Relaxed surfaces of Pd5Be4P (P4/mmm)

Miller indices refer to the conventional cell with roughly a = 4.0 Å, c = 16.0 Å. A slab's termination, or an adsorbate's site, needn't be the most stable one. Unless it was free, the lattice is the bulk crystal's, which may come from another functional.

A (001) slab (8 Be, 2 P and 10 Pd atoms), relaxed in r2SCAN:
20
Lattice="3.9763 0 0 0 3.9763 0 0 0 28.2422" pbc="T T F"
P 0 0 7.05
Pd 1.988 0 8.381
Pd 0 1.988 8.381
Be 1.988 1.988 9.758
Be 0 0 9.864
Pd 1.988 0 11.279
Pd 0 1.988 11.279
Be 0 0 12.689
Be 1.988 1.988 12.678
Pd 1.988 0 14.121
Pd 0 1.988 14.121
Be 0 0 15.553
Be 1.988 1.988 15.564
Pd 1.988 0 16.963
Pd 0 1.988 16.963
Be 0 0 18.378
Be 1.988 1.988 18.484
Pd 1.988 0 19.861
Pd 0 1.988 19.861
P 0 0 21.192

A (001) slab with H added as an adsorbate (16 Be, 1 H, 4 P and 20 Pd atoms), relaxed in r2SCAN with the first 30 atoms held:
41
Lattice="3.9763 3.9763 0 -3.9763 3.9763 0 0 0 28.2422" pbc="T T F"
P 0 0 5.8
P 0 3.976 5.8
Pd 0 1.988 7.131
Pd -1.988 3.976 7.131
Pd 1.988 3.976 7.131
Pd 0 5.964 7.131
Be -1.988 1.988 8.508
Be 1.988 1.988 8.508
Be 0 0 8.614
Be 0 3.976 8.614
Pd 0 1.988 10.029
Pd -1.988 3.976 10.029
Pd 1.988 3.976 10.029
Pd 0 5.964 10.029
Be 0 0 11.439
Be -1.988 1.988 11.428
Be 1.988 1.988 11.428
Be 0 3.976 11.439
Pd 0 1.988 12.871
Pd -1.988 3.976 12.871
Pd 1.988 3.976 12.871
Pd 0 5.964 12.871
Be 0 0 14.303
Be -1.988 1.988 14.314
Be 1.988 1.988 14.314
Be 0 3.976 14.303
Pd 0 1.988 15.713
Pd -1.988 3.976 15.713
Pd 1.988 3.976 15.713
Pd 0 5.964 15.713
Be 0 0 17.041
Be -1.988 1.988 17.207
Be 1.988 1.988 17.207
Be 0 3.976 17.163
Pd 0 1.98 18.565
Pd -1.997 3.976 18.565
Pd 1.997 3.976 18.565
Pd 0 5.973 18.565
P 0 0 19.87
P 0 3.976 19.906
H 0 0 21.29

A (001) slab with S added as an adsorbate (16 Be, 4 P, 20 Pd and 1 S atoms), relaxed in r2SCAN with the first 30 atoms held:
41
Lattice="3.9763 3.9763 0 -3.9763 3.9763 0 0 0 28.2422" pbc="T T F"
P 0 0 5.8
P 0 3.976 5.8
Pd 0 1.988 7.131
Pd -1.988 3.976 7.131
Pd 1.988 3.976 7.131
Pd 0 5.964 7.131
Be -1.988 1.988 8.508
Be 1.988 1.988 8.508
Be 0 0 8.614
Be 0 3.976 8.614
Pd 0 1.988 10.029
Pd -1.988 3.976 10.029
Pd 1.988 3.976 10.029
Pd 0 5.964 10.029
Be 0 0 11.439
Be -1.988 1.988 11.428
Be 1.988 1.988 11.428
Be 0 3.976 11.439
Pd 0 1.988 12.871
Pd -1.988 3.976 12.871
Pd 1.988 3.976 12.871
Pd 0 5.964 12.871
Be 0 0 14.303
Be -1.988 1.988 14.314
Be 1.988 1.988 14.314
Be 0 3.976 14.303
Pd 0 1.988 15.713
Pd -1.988 3.976 15.713
Pd 1.988 3.976 15.713
Pd 0 5.964 15.713
Be 0 0 17.02
Be -1.988 1.988 17.2
Be 1.988 1.988 17.2
Be 0 3.976 17.186
Pd 0 1.958 18.576
Pd -2.018 3.976 18.576
Pd 2.018 3.976 18.576
Pd 0 5.994 18.576
P 0 3.976 19.875
P 0 0 20
S 0 0.001 21.915

A (001) slab with S added as an adsorbate (16 Be, 4 P, 20 Pd and 1 S atoms), relaxed in r2SCAN with the first 30 atoms held:
41
Lattice="3.9763 3.9763 0 -3.9763 3.9763 0 0 0 28.2422" pbc="T T F"
P 0 0 5.8
P 0 3.976 5.8
Pd 0 1.988 7.131
Pd -1.988 3.976 7.131
Pd 1.988 3.976 7.131
Pd 0 5.964 7.131
Be -1.988 1.988 8.508
Be 1.988 1.988 8.508
Be 0 0 8.614
Be 0 3.976 8.614
Pd 0 1.988 10.029
Pd -1.988 3.976 10.029
Pd 1.988 3.976 10.029
Pd 0 5.964 10.029
Be 0 0 11.439
Be -1.988 1.988 11.428
Be 1.988 1.988 11.428
Be 0 3.976 11.439
Pd 0 1.988 12.871
Pd -1.988 3.976 12.871
Pd 1.988 3.976 12.871
Pd 0 5.964 12.871
Be 0 0 14.303
Be -1.988 1.988 14.314
Be 1.988 1.988 14.314
Be 0 3.976 14.303
Pd 0 1.988 15.713
Pd -1.988 3.976 15.713
Pd 1.988 3.976 15.713
Pd 0 5.964 15.713
Be 0 0.094 17.144
Be 0 3.882 17.144
Be -1.913 1.988 17.218
Be 1.913 1.988 17.218
Pd 0 5.964 18.311
Pd 0 1.988 18.602
Pd -1.988 3.976 18.734
Pd 1.988 3.976 18.734
P 0 4.363 20.031
P 0 7.566 20.031
S 0 5.964 21.475
